Relaxed structures: Pnnm Bi2O2S(011) on R-3m KLaS2(0001)

2 cells of Bi2O2S(011) on 6 of KLaS2(0001), with [100] along [1-100]; the film is strained by +2.3% and −4.4% in the plane and +1.0% along its normal. The learned potential PET-MAD placed the film on the substrate, for up to three pairs of terminations. DFT then relaxed up to 6 Å on each side of the interface, with the rest of the substrate held and the rest of the film rigid, and the same atoms of each slab alone.

The interface (56 Bi, 18 K, 18 La, 56 O and 64 S atoms), relaxed in r2SCAN+rVV10:
212
Lattice="-6.4079 -3.6996 0 6.4079 -11.0988 0 0 0 60.48" pbc="T T F"
K 2.102 -11.118 6.544
K -0.034 -7.419 6.544
K -2.17 -3.719 6.544
S 2.099 -8.652 8.281
S -0.037 -4.953 8.281
S -2.173 -1.253 8.281
S 0.023 -12.318 8.355
S -2.113 -8.618 8.355
S -4.249 -4.918 8.355
La 4.289 -9.857 9.806
La 2.153 -6.157 9.806
La 0.017 -2.457 9.806
La 2.115 -13.576 9.903
La -0.021 -9.876 9.903
La -2.157 -6.176 9.903
S 2.162 -11.082 11.4
S 0.026 -7.382 11.4
S 4.244 -7.415 11.394
S -2.11 -3.683 11.4
S 2.108 -3.716 11.394
S -0.028 -0.016 11.394
K 0 -12.332 13.45
K -2.136 -8.632 13.45
K 2.136 -8.632 13.45
K -4.272 -4.933 13.45
K 0 -4.933 13.45
K -2.136 -1.233 13.45
S 0 -9.866 15.543
S 4.272 -9.866 15.543
S -2.136 -6.166 15.543
S 2.136 -6.166 15.543
S -4.272 -2.466 15.543
S 0 -2.466 15.543
La 2.136 -11.099 17.081
La 0 -7.399 17.081
La 4.272 -7.399 17.081
La -2.136 -3.7 17.081
La 2.136 -3.7 17.081
La 0 0 17.081
S 0 -12.332 18.618
S -2.136 -8.632 18.618
S 2.136 -8.632 18.618
S -4.272 -4.933 18.618
S 0 -4.933 18.618
S -2.136 -1.233 18.618
K 0 -9.866 20.711
K 4.272 -9.866 20.711
K -2.136 -6.166 20.711
K 2.136 -6.166 20.711
K -4.272 -2.466 20.711
K 0 -2.466 20.711
S 2.098 -11.106 22.839
S 4.235 -7.376 22.796
S -0.064 -7.332 22.8
S 6.346 -11.089 22.91
S -2.239 -3.663 22.938
S 2.052 -3.632 22.869
La 2.078 -8.59 24.249
La -2.218 -8.565 24.339
La -0.061 -12.321 24.407
La -0.074 -4.886 24.446
La 4.205 -12.289 24.486
La -4.364 -4.913 24.526
S -0.076 -9.82 25.721
S 2.066 -6.155 25.945
S -2.163 -6.203 26.008
S -0.092 -2.447 25.956
S 2.03 -13.466 26.058
S 4.125 -9.746 26.054
K -2.041 -10.654 27.817
K -2.247 -3.652 27.834
K 1.503 -8.658 27.881
Bi 2.076 -4.303 29.003
Bi 4.207 -10.882 29.093
Bi 1.014 -12.821 29.156
Bi -0.972 -6.429 29.156
O 1.903 -10.699 29.346
O -3.154 -5.978 29.349
O -0.062 -4.143 29.328
O 5.018 -8.848 29.366
S -1.475 -8.773 30.286
S 1.741 -6.786 30.273
S 0.189 -0.448 30.408
S -3.068 -2.311 30.457
O 1.863 -3.695 31.134
O 0.475 -11.986 31.183
O 3.7 -10.16 31.187
O -1.303 -5.593 31.186
Bi 1.504 -10.048 31.443
Bi -3.546 -5.436 31.43
Bi 4.692 -8.192 31.467
Bi -0.347 -3.61 31.452
Bi 1.42 -13.522 32.809
Bi 4.625 -11.655 32.797
Bi -0.483 -7.18 32.793
Bi 2.717 -5.31 32.756
O 2.296 -11.4 33.094
O 5.496 -9.55 33.101
O -2.723 -6.897 33.088
O 0.488 -5.03 33.091
S -0.93 -9.828 34.039
S 2.271 -7.969 34.032
S -2.463 -3.299 34.079
S 0.746 -1.453 34.079
O 1.047 -12.859 34.939
O 4.251 -11.009 34.939
O -0.831 -6.546 34.941
O 2.373 -4.697 34.941
Bi -1.148 -12.666 35.349
Bi 2.056 -10.816 35.349
Bi -3.099 -6.398 35.352
Bi 0.104 -4.548 35.352
Bi 0.039 -8.137 36.38
Bi 3.243 -6.287 36.38
Bi -4.417 -3.308 36.377
Bi -1.213 -1.458 36.377
O -0.284 -14.255 36.798
O 2.92 -12.405 36.798
O -2.16 -7.942 36.799
O 1.044 -6.092 36.799
S -0.262 -10.922 37.719
S 2.942 -9.072 37.719
S -1.86 -4.446 37.719
S 1.344 -2.596 37.719
O -0.23 -7.587 38.629
O 2.974 -5.738 38.629
O -4.76 -2.802 38.627
O -1.556 -0.952 38.627
Bi -0.547 -13.707 39.036
Bi 2.657 -11.857 39.036
Bi -2.498 -7.439 39.04
Bi 0.706 -5.589 39.04
Bi 0.64 -9.178 40.068
Bi 3.844 -7.328 40.068
Bi -3.816 -4.349 40.065
Bi -0.612 -2.499 40.065
O -1.559 -8.983 40.487
O 1.646 -7.133 40.487
O -6.09 -4.197 40.486
O -2.886 -2.348 40.486
S 0.339 -11.963 41.407
S 3.543 -10.113 41.407
S -1.259 -5.487 41.406
S 1.945 -3.637 41.406
O 0.371 -8.629 42.316
O 3.575 -6.779 42.316
O -4.159 -3.843 42.314
O -0.955 -1.993 42.314
Bi 0.054 -14.748 42.724
Bi 3.258 -12.898 42.724
Bi -1.897 -8.48 42.727
Bi 1.307 -6.63 42.727
Bi 1.242 -10.219 43.756
Bi 4.446 -8.369 43.756
Bi -3.215 -5.39 43.753
Bi -0.011 -3.54 43.753
O -0.957 -10.024 44.175
O 2.247 -8.175 44.175
O -5.489 -5.239 44.173
O -2.285 -3.389 44.173
S 0.94 -13.004 45.095
S 4.144 -11.154 45.095
S -0.658 -6.528 45.094
S 2.546 -4.678 45.094
O 0.973 -9.67 46.004
O 4.176 -7.82 46.004
O -3.558 -4.884 46.002
O -0.354 -3.034 46.002
Bi -1.296 -9.521 46.415
Bi 1.908 -7.671 46.415
Bi -5.752 -4.69 46.412
Bi -2.549 -2.841 46.412
Bi 1.843 -11.26 47.444
Bi 5.047 -9.41 47.444
Bi -2.614 -6.431 47.44
Bi 0.59 -4.581 47.44
O -0.356 -11.065 47.862
O 2.848 -9.216 47.862
O -4.888 -6.28 47.861
O -1.684 -4.43 47.861
S -0.075 -7.659 48.712
S 3.129 -5.809 48.712
S -4.784 -2.974 48.714
S -1.58 -1.124 48.714
O 1.589 -10.662 49.704
O 4.793 -8.812 49.704
O -3.01 -5.916 49.703
O 0.194 -4.066 49.703
Bi -0.736 -10.396 49.973
Bi 2.468 -8.546 49.973
Bi -5.274 -5.617 49.971
Bi -2.07 -3.767 49.971
Bi 2.409 -12.053 51.415
Bi 5.613 -10.203 51.415
Bi -2.217 -7.323 51.413
Bi 0.987 -5.474 51.413
O 0.196 -11.894 51.62
O 3.4 -10.045 51.62
O -1.246 -5.326 51.619
O 1.958 -3.476 51.619
S 0.485 -8.62 52.376
S 3.689 -6.77 52.376
S -4.225 -3.942 52.376
S -1.021 -2.092 52.376
O 2.008 -11.325 53.454
O 5.212 -9.475 53.454
O -2.645 -6.614 53.453
O 0.559 -4.764 53.453
Bi -0.275 -11.091 53.581
Bi 2.929 -9.242 53.581
Bi -1.705 -4.521 53.58
Bi 1.499 -2.671 53.58

The strained slab of Pnnm Bi2O2S(011) alone (56 Bi, 56 O and 28 S atoms), relaxed in r2SCAN+rVV10:
140
Lattice="-6.4079 -3.6996 0 6.4079 -11.0988 0 0 0 38.4" pbc="T T F"
Bi 0.715 -12.469 6.991
Bi 3.919 -10.619 6.991
Bi -1.041 -6.082 6.993
Bi 2.163 -4.232 6.993
O 1.64 -10.376 7.13
O 4.844 -8.526 7.13
O -3.316 -5.837 7.133
O -0.112 -3.987 7.132
S -1.752 -8.488 8.168
S 1.452 -6.638 8.168
S -3.254 -1.957 8.167
S -0.05 -0.107 8.167
O 0.252 -11.663 8.955
O 3.456 -9.813 8.955
O -1.507 -5.28 8.957
O 1.698 -3.43 8.958
Bi 1.254 -9.676 9.161
Bi 4.458 -7.826 9.161
Bi -3.729 -5.153 9.164
Bi -0.525 -3.303 9.164
Bi 1.193 -13.158 10.626
Bi 4.397 -11.309 10.626
Bi -0.68 -6.841 10.627
Bi 2.524 -4.991 10.627
O 2.064 -11.042 10.885
O 5.267 -9.192 10.885
O -2.949 -6.539 10.887
O 0.255 -4.689 10.887
S -1.19 -9.469 11.872
S 2.014 -7.619 11.872
S -2.687 -2.932 11.871
S 0.517 -1.082 11.871
O 0.814 -12.498 12.741
O 4.018 -10.649 12.741
O -1.063 -6.186 12.743
O 2.141 -4.336 12.743
Bi -1.38 -12.305 13.151
Bi 1.824 -10.455 13.151
Bi -3.332 -6.037 13.154
Bi -0.128 -4.187 13.154
Bi -0.193 -7.776 14.183
Bi 3.011 -5.926 14.183
Bi -4.65 -2.947 14.179
Bi -1.446 -1.097 14.179
O -0.516 -13.894 14.6
O 2.688 -12.044 14.6
O -2.392 -7.581 14.601
O 0.812 -5.731 14.601
S -0.494 -10.561 15.521
S 2.71 -8.711 15.521
S -2.093 -4.085 15.521
S 1.111 -2.235 15.521
O 1.416 -13.539 16.429
O 4.619 -11.69 16.429
O -0.462 -7.227 16.43
O 2.742 -5.377 16.43
Bi -0.779 -13.346 16.838
Bi 2.425 -11.496 16.838
Bi -2.731 -7.078 16.842
Bi 0.473 -5.228 16.842
Bi 0.408 -8.817 17.87
Bi 3.612 -6.967 17.87
Bi -4.049 -3.988 17.867
Bi -0.845 -2.138 17.867
O -1.791 -8.622 18.289
O 1.413 -6.772 18.289
O -6.323 -3.836 18.288
O -3.119 -1.987 18.288
S 0.107 -11.602 19.209
S 3.311 -9.752 19.209
S -1.491 -5.126 19.208
S 1.712 -3.276 19.208
O 0.139 -8.268 20.118
O 3.343 -6.418 20.118
O -4.391 -3.482 20.116
O -1.187 -1.632 20.116
Bi -0.178 -14.387 20.526
Bi 3.026 -12.537 20.526
Bi -2.13 -8.119 20.529
Bi 1.074 -6.269 20.529
Bi 1.009 -9.858 21.558
Bi 4.213 -8.008 21.558
Bi -3.447 -5.029 21.555
Bi -0.243 -3.179 21.555
O -1.19 -9.663 21.977
O 2.014 -7.814 21.977
O -5.722 -4.878 21.975
O -2.518 -3.028 21.975
S 0.708 -12.643 22.897
S 3.912 -10.794 22.897
S -0.89 -6.167 22.896
S 2.314 -4.317 22.896
O 0.74 -9.309 23.806
O 3.944 -7.459 23.806
O -3.79 -4.523 23.804
O -0.586 -2.673 23.804
Bi -1.529 -9.16 24.217
Bi 1.675 -7.31 24.217
Bi -5.985 -4.33 24.214
Bi -2.781 -2.48 24.214
Bi 1.61 -10.899 25.246
Bi 4.814 -9.049 25.246
Bi -2.846 -6.07 25.242
Bi 0.358 -4.22 25.242
O -0.589 -10.704 25.664
O 2.615 -8.855 25.664
O -5.121 -5.919 25.663
O -1.917 -4.069 25.663
S 1.392 -13.712 26.516
S 4.596 -11.862 26.516
S -0.308 -7.298 26.514
S 2.897 -5.448 26.514
O 1.356 -10.301 27.506
O 4.56 -8.452 27.506
O -3.242 -5.555 27.505
O -0.038 -3.705 27.505
Bi -0.968 -10.035 27.775
Bi 2.236 -8.185 27.775
Bi -5.507 -5.256 27.773
Bi -2.303 -3.406 27.773
Bi 2.177 -11.692 29.217
Bi 5.38 -9.842 29.217
Bi -2.45 -6.962 29.215
Bi 0.754 -5.113 29.215
O -0.036 -11.534 29.422
O 3.168 -9.684 29.422
O -1.479 -4.965 29.421
O 1.725 -3.115 29.421
S 0.252 -8.259 30.178
S 3.456 -6.409 30.178
S -4.457 -3.581 30.178
S -1.254 -1.731 30.178
O 1.775 -10.964 31.256
O 4.979 -9.114 31.256
O -2.877 -6.253 31.255
O 0.327 -4.403 31.255
Bi -0.507 -10.73 31.383
Bi 2.697 -8.881 31.383
Bi -1.937 -4.16 31.382
Bi 1.267 -2.31 31.382
